Relaxed structures: SrZnSi

In SrZnSi, a fraction x of the Si atoms was replaced by Ge. Every composition used one cell of 9 atoms with 3 of these sites, and the atoms and the lattice relaxed.

SrZnSi (P-6m2), relaxed in r2SCAN (our DFT code):
{"group": "P-6m2", "cell": {"a": 4.227, "c": 4.643}, "sites": [["Si", "1f", "2/3", "1/3", 0.5], ["Sr", "1a", 0, 0, 0], ["Zn", "1d", "1/3", "2/3", 0.5]]}

SrZnSi (P-6m2), relaxed in optPBE-vdW (VASP):
{"group": "P-6m2", "cell": {"a": 4.276, "c": 4.639}, "sites": [["Si", "1f", "2/3", "1/3", 0.5], ["Sr", "1a", 0, 0, 0], ["Zn", "1d", "1/3", "2/3", 0.5]]}

SrZnSi (P-6m2), relaxed in PBEsol+D3(BJ) (GPAW):
{"group": "P-6m2", "cell": {"a": 4.154, "c": 4.498}, "sites": [["Si", "1f", "2/3", "1/3", 0.5], ["Sr", "1a", 0, 0, 0], ["Zn", "1d", "1/3", "2/3", 0.5]]}

Sr3Zn3Si2Ge (R32), relaxed in PBEsol (our DFT code):
{"group": "R32", "cell": {"a": 7.3, "c": 13.746}, "sites": [["Ge", "3a", 0, 0, 0], ["Si", "6c", 0, 0, 0.3335], ["Sr", "9e", 0, 0.3334, 0.5], ["Zn", "9d", 0, 0.662, 0]]}

Sr3Zn3Si2Ge (R32), relaxed in optPBE-vdW (VASP):
{"group": "R32", "cell": {"a": 7.447, "c": 13.929}, "sites": [["Ge", "3a", 0, 0, 0], ["Si", "6c", 0, 0, 0.3335], ["Sr", "9e", 0, 0.3335, 0.5], ["Zn", "9d", 0, 0.6614, 0]]}

Sr3Zn3Si2Ge (R32), relaxed in PBEsol+D3(BJ) (GPAW):
{"group": "R32", "cell": {"a": 7.23, "c": 13.493}, "sites": [["Ge", "3a", 0, 0, 0], ["Si", "6c", 0, 0, 0.3334], ["Sr", "9e", 0, 0.3334, 0.5], ["Zn", "9d", 0, 0.6622, 0]]}

Sr3Zn3Si2Ge (R32), relaxed in HSE06 (our DFT code):
{"group": "R32", "cell": {"a": 7.424, "c": 13.906}, "sites": [["Ge", "3a", 0, 0, 0], ["Si", "6c", 0, 0, 0.3335], ["Sr", "9e", 0, 0.3334, 0.5], ["Zn", "9d", 0, 0.6622, 0]]}

Sr3Zn3SiGe2 (R32), relaxed in PBEsol (our DFT code):
{"group": "R32", "cell": {"a": 7.336, "c": 13.755}, "sites": [["Ge", "6c", 0, 0, 0.1668], ["Si", "3b", 0, 0, 0.5], ["Sr", "9d", 0, "1/3", 0], ["Zn", "9e", 0, 0.6713, 0.5]]}

Sr3Zn3SiGe2 (R32), relaxed in optPBE-vdW (VASP):
{"group": "R32", "cell": {"a": 7.488, "c": 13.942}, "sites": [["Ge", "6c", 0, 0, 0.1668], ["Si", "3b", 0, 0, 0.5], ["Sr", "9d", 0, 0.3332, 0], ["Zn", "9e", 0, 0.6719, 0.5]]}

Sr3Zn3SiGe2 (R32), relaxed in HSE06 (our DFT code):
{"group": "R32", "cell": {"a": 7.459, "c": 13.927}, "sites": [["Ge", "6c", 0, 0, 0.1669], ["Si", "3b", 0, 0, 0.5], ["Sr", "9d", 0, 0.3333, 0], ["Zn", "9e", 0, 0.6711, 0.5]]}

SrZnGe (P-6m2), relaxed in r2SCAN (our DFT code):
{"group": "P-6m2", "cell": {"a": 4.288, "c": 4.646}, "sites": [["Ge", "1f", "2/3", "1/3", 0.5], ["Sr", "1a", 0, 0, 0], ["Zn", "1d", "1/3", "2/3", 0.5]]}

SrZnGe (P-6m2), relaxed in PBEsol (our DFT code):
{"group": "P-6m2", "cell": {"a": 4.257, "c": 4.588}, "sites": [["Ge", "1f", "2/3", "1/3", 0.5], ["Sr", "1a", 0, 0, 0], ["Zn", "1d", "1/3", "2/3", 0.5]]}

SrZnGe (P-6m2), relaxed in optPBE-vdW (VASP):
{"group": "P-6m2", "cell": {"a": 4.348, "c": 4.652}, "sites": [["Ge", "1f", "2/3", "1/3", 0.5], ["Sr", "1a", 0, 0, 0], ["Zn", "1d", "1/3", "2/3", 0.5]]}

SrZnGe (P-6m2), relaxed in HSE06 (our DFT code):
{"group": "P-6m2", "cell": {"a": 4.327, "c": 4.65}, "sites": [["Ge", "1f", "2/3", "1/3", 0.5], ["Sr", "1a", 0, 0, 0], ["Zn", "1d", "1/3", "2/3", 0.5]]}
